Relaxed structures from a DFT study of interstitial H in amorphous Ga2O3

They can include metastable forms and reference structures, such as a clean host or a free molecule. Learned potentials proposed many of the starting structures, and made any amorphous part.

A periodic cell (72 Ga and 108 O atoms), relaxed in r2SCAN:
180
Lattice="12.7443 0 0 0 12.7443 0 0 0 12.7443" pbc="T T T"
O 1.071 12.302 0.058
Ga 7.637 12.216 0.155
O 7.345 5.506 0.334
O 3.441 11.068 0.283
O 8.886 10.861 0.47
Ga 8.193 7.139 0.641
Ga 1.66 10.638 0.602
O 4.402 3.634 0.695
O 6.112 11.262 0.726
Ga 11.791 12.52 0.691
Ga 8.688 4.26 0.938
O 1.634 5.229 1.021
O 9.686 6.001 0.953
O 4.771 6.223 0.963
O 9.648 8.541 1.004
O 10.388 0.923 1.232
Ga 1.85 1.103 1.249
Ga 5.93 4.676 1.191
O 12.592 7.457 1.204
Ga 5.919 9.489 1.175
O 11.637 10.824 1.506
O 7.775 0.564 1.596
O 0.061 1.244 1.608
O 7.122 3.276 1.595
Ga 4.511 11.832 1.648
Ga 2.973 4.151 1.744
O 6.926 8.087 1.745
Ga 10.806 7.271 1.784
Ga 9.774 10.226 2.041
Ga 1.355 6.763 2.131
O 5.039 0.721 2.218
Ga 11.359 2.29 2.173
O 9.933 3.599 2.163
O 2.969 7.679 2.173
O 1.472 9.967 2.306
O 2.479 2.534 2.41
Ga 6.63 1.753 2.505
O 4.654 10.14 2.491
O 2.621 12.707 2.614
Ga 9.21 0.642 2.76
Ga 4.54 6.613 2.774
O 5.91 5.279 3.038
Ga 3.082 9.319 3.012
O 10.899 8.948 3.075
Ga 12.476 10.062 3.087
O 3.296 5.223 3.229
Ga 3.817 1.589 3.331
O 12.193 3.683 3.279
O 10.915 6.431 3.405
O 8.032 9.901 3.389
O 9.84 11.716 3.403
Ga 10.589 4.659 3.516
Ga 7.077 8.351 3.646
O 10.586 1.503 3.809
O 5.38 2.533 3.853
O 0.007 11.702 3.883
O 7.763 1.296 3.963
O 0.987 6.519 3.958
O 5.334 7.811 3.978
O 8.421 7.187 4.207
Ga 1.615 12.636 4.232
Ga 11.515 0.131 4.548
Ga 5.62 4.216 4.502
Ga 10.155 7.941 4.53
Ga 0.257 2.937 4.715
Ga 8.869 10.851 4.749
Ga 2.344 5.472 4.85
O 3.04 9.066 4.766
O 0.368 1.148 4.93
O 0.031 9.261 4.879
O 3.088 1.304 5.026
O 1.86 3.692 5.107
O 9.521 4.523 5.059
Ga 0.155 7.351 5.417
O 2.572 11.583 5.377
Ga 6.949 0.8 5.499
Ga 8.211 5.84 5.504
O 9.963 9.584 5.477
Ga 4.564 8.264 5.728
O 6.725 4.892 5.808
O 3.383 6.709 5.773
O 5.46 12.368 5.8
O 4.306 4.226 5.873
O 11.118 7.036 5.887
O 6.325 9.31 5.911
O 7.956 11.952 5.892
Ga 1.988 9.897 6.079
O 10.942 12.006 6.111
O 12.043 3.555 6.217
Ga 11.658 10.182 6.217
Ga 3.113 2.845 6.26
Ga 3.728 0.017 6.354
Ga 10.225 3.615 6.529
O 1.088 5.765 6.547
Ga 6.522 10.998 6.633
O 1.123 8.208 6.833
O 6.974 1.947 6.931
O 8.491 7.085 6.872
O 5.617 7.139 6.973
O 0.558 10.78 7.064
O 9.832 1.954 7.161
Ga 5.165 5.353 7.166
O 3.504 9.282 7.188
O 4.108 1.662 7.314
Ga 0.537 4.253 7.401
Ga 2.466 6.875 7.394
Ga 7.092 8.243 7.361
Ga 10.718 0.28 7.637
Ga 10.243 6.992 7.612
O 11.212 9.039 7.678
O 2.025 3.214 7.812
O 9.805 4.935 7.782
O 8.137 9.98 7.854
O 2.902 12.026 7.958
O 12.481 0.753 8.123
Ga 8.215 1.561 8.258
Ga 5.475 2.299 8.322
O 3.583 5.617 8.28
O 5.693 10.96 8.302
Ga 1.026 12.056 8.297
Ga 0.06 8.239 8.382
O 5.83 4.127 8.476
O 11.92 6.595 8.489
Ga 3.894 10.515 8.494
O 9.224 0.1 8.752
Ga 9.812 9.773 8.808
O 12.527 3.891 9.087
O 6.454 1.035 9.245
O 1.884 7.286 9.151
O 9.586 7.842 9.221
O 11.025 11.235 9.195
O 6.686 8.387 9.258
Ga 9.007 4.485 9.369
Ga 12.488 1.999 9.518
Ga 7.088 10.225 9.509
O 8.313 2.825 9.621
Ga 2.519 3.048 9.623
O 0.452 9.28 9.789
Ga 11.884 5.5 9.918
O 7.681 5.647 9.879
Ga 3.093 6.027 10.05
O 4.194 2.546 10.103
Ga 8.017 7.427 10.092
O 3.557 9.667 10.109
O 1.012 11.801 10.131
O 1.406 1.704 10.216
Ga 6.072 4.766 10.22
O 10.948 1.713 10.447
O 8.828 10.351 10.387
Ga 5.564 0.1 10.504
Ga 2.068 8.665 10.531
Ga 9.945 12.614 10.511
O 10.362 4.77 10.588
Ga 12.207 10.732 10.59
O 3.828 12.245 10.643
O 2.118 4.546 10.727
O 4.881 6.041 10.758
O 6.171 11.101 10.88
Ga 2.148 0.212 11.193
O 8.389 0.408 11.436
Ga 7.622 2.178 11.382
O 12.706 6.375 11.36
O 6.263 3.492 11.488
O 2.762 7.225 11.54
O 11.211 9.211 11.517
Ga 4.461 10.524 11.521
Ga 10.721 3.178 11.586
O 11.27 11.994 11.687
O 8.135 8.074 11.777
O 5.961 1.078 12.044
Ga 4.6 2.419 12.005
Ga 9.404 9.502 12.008
Ga 0.847 4.865 12.124
Ga 4.471 7.17 12.215
Ga 12.508 8.095 12.187
O 1.195 9.311 12.17
O 9.042 3.091 12.28
O 12.335 3.569 12.312
O 5.073 8.896 12.379
O 2.93 1.437 12.488
